Relaxed point defects in Zn3TeS2 (Cc)

Each is one defect in a periodic cell, named by the atoms that it adds and removes. Nearby atoms may have rearranged, and its site needn't be the most stable one. Unless it was free, the lattice is the bulk crystal's, which may come from another functional.

One interstitial H atom (HS16Te8Zn24, charge -1), loosely relaxed in r2SCAN:
49
Lattice="-5.7303 -5.9725 6.4905 5.7303 -5.9725 -6.4905 8.0515 -5.9725 6.4991" pbc="T T T"
Zn 4.591 -6.969 -3.215
Te 7.047 -7.081 -2.364
S 3.632 -8.904 -2.29
S 3.634 -4.984 -2.349
Zn 6.9 -10.994 0.033
Zn 3.471 -4.994 0.027
Zn 0.083 -10.958 0.079
Zn 3.667 -8.834 0.081
Zn 0.233 -2.857 0.076
Zn 7.138 -7.209 0.224
Zn 0.208 -7.096 0.281
Te 9.377 -10.907 0.896
S 5.903 -9.054 0.897
S 2.47 -6.948 0.896
S 2.46 -3.071 0.904
Te 2.486 -10.914 1.082
Zn 5.856 -12.959 3.209
Zn -0.903 -9.1 3.279
Zn 6.082 -9.144 3.253
Zn 2.34 -6.955 3.255
Zn 2.59 -3.187 3.273
Zn -0.853 -4.773 3.444
Zn 9.457 -10.749 3.485
Zn 6.014 -4.8 3.5
Zn 2.622 -10.765 3.915
S 4.985 -10.997 4.044
S 4.797 -14.858 4.144
S 1.273 -8.82 4.123
S 1.367 -4.999 4.148
Te 8.279 -12.972 4.191
S 8.251 -8.879 4.184
Te -2.1 -6.968 4.179
Te 4.809 -7.037 4.16
H 2.705 -10.788 5.635
Zn 4.209 -10.94 6.379
Zn 4.878 -14.748 6.523
Zn 1.481 -8.829 6.501
Zn 4.883 -7.154 6.755
Zn -2.062 -7.126 6.769
S 7.068 -14.992 7.41
S 3.619 -12.993 7.45
Te 0.202 -10.938 7.405
Te 6.945 -10.903 7.379
S 0.206 -7.003 7.357
S 7.101 -6.951 7.414
S 3.642 -8.929 7.53
Zn 3.499 -12.916 9.803
Zn 3.758 -9.132 9.863
S 2.509 -10.957 10.687
